Relaxed crystal structures

Cd2SnGeN4 (I-42m), relaxed in r2SCAN:
{"group": "I-42m", "cell": {"a": 4.679, "c": 10.399}, "sites": [["Sn", "2a", 0, 0, 0], ["Ge", "2b", 0, 0, 0.5], ["Cd", "4d", 0, 0.5, 0.25], ["N", "8i", 0.2686, 0.2686, 0.1047]]}

Cd5Sn3Ge2N10 (I-4), relaxed in r2SCAN:
{"group": "I-4", "cell": {"a": 11.206, "c": 9.265}, "sites": [["Cd", "2a", 0, 0, 0], ["Cd", "8g", 0.3999, 0.7978, 0.0083], ["Cd", "2d", 0, 0.5, 0.75], ["Cd", "8g", 0.4013, 0.301, 0.7529], ["Sn", "2b", 0, 0, 0.5], ["Sn", "8g", 0.4001, 0.7953, 0.494], ["Sn", "2c", 0, 0.5, 0.25], ["Ge", "8g", 0.3982, 0.3017, 0.2487], ["N", "8g", 0.1634, 0.0318, 0.1378], ["N", "8g", 0.5695, 0.8326, 0.1347], ["N", "8g", 0.9623, 0.6434, 0.12], ["N", "8g", 0.3658, 0.4323, 0.1292], ["N", "8g", 0.77, 0.2338, 0.1339]]}

Cd5Sn3Ge2N10 (Pna21), relaxed in r2SCAN:
{"group": "Pna2_1", "cell": {"a": 29.461, "b": 7.054, "c": 5.612}, "sites": [["Cd", "4a", 0.0176, 0.6185, 0.9975], ["Cd", "4a", 0.2188, 0.6298, 0.9951], ["Cd", "4a", 0.4146, 0.6273, 0.995], ["Cd", "4a", 0.6162, 0.624, 0.9972], ["Cd", "4a", 0.8141, 0.6203, 0.997], ["Sn", "4a", 0.0132, 0.1309, 0.0011], ["Ge", "4a", 0.2145, 0.1281, -0.002], ["Ge", "4a", 0.4136, 0.125, -0.0006], ["Sn", "4a", 0.6169, 0.1205, -0.0011], ["Sn", "4a", 0.8141, 0.1252, -0.0023], ["N", "4a", 0.0133, 0.1133, 0.3654], ["N", "4a", 0.2109, 0.1109, 0.3289], ["N", "4a", 0.4114, 0.1101, 0.3316], ["N", "4a", 0.613, 0.0896, 0.3656], ["N", "4a", 0.8108, 0.09, 0.3644], ["N", "4a", 0.0257, 0.6379, 0.4004], ["N", "4a", 0.225, 0.6439, 0.4005], ["N", "4a", 0.42, 0.646, 0.3977], ["N", "4a", 0.6184, 0.6579, 0.4017], ["N", "4a", 0.816, 0.6515, 0.4012]]}

Cd5Sn3Ge2N10 (Pna21), relaxed in r2SCAN:
{"group": "Pna2_1", "cell": {"a": 5.887, "b": 35.291, "c": 5.611}, "sites": [["Cd", "4a", 0.0733, 0.1244, 0.996], ["Cd", "4a", 0.09, 0.3271, 0.997], ["Cd", "4a", 0.0748, 0.5245, 0.9947], ["Cd", "4a", 0.076, 0.7249, 0.9964], ["Cd", "4a", 0.0927, 0.9231, 0.995], ["Sn", "4a", 0.0714, 0.0267, 0.0002], ["Sn", "4a", 0.0752, 0.2238, -0.0011], ["Ge", "4a", 0.0684, 0.425, -0.0029], ["Sn", "4a", 0.0745, 0.6254, -0.0028], ["Ge", "4a", 0.073, 0.825, -0.0011], ["N", "4a", 0.0601, 0.0226, 0.3654], ["N", "4a", 0.0559, 0.2183, 0.3659], ["N", "4a", 0.0543, 0.4216, 0.3287], ["N", "4a", 0.0624, 0.6181, 0.3636], ["N", "4a", 0.061, 0.8223, 0.3299], ["N", "4a", 0.0887, 0.132, 0.3994], ["N", "4a", 0.1231, 0.3283, 0.4018], ["N", "4a", 0.0917, 0.5319, 0.3985], ["N", "4a", 0.0901, 0.7273, 0.4016], ["N", "4a", 0.1288, 0.9279, 0.3979]]}
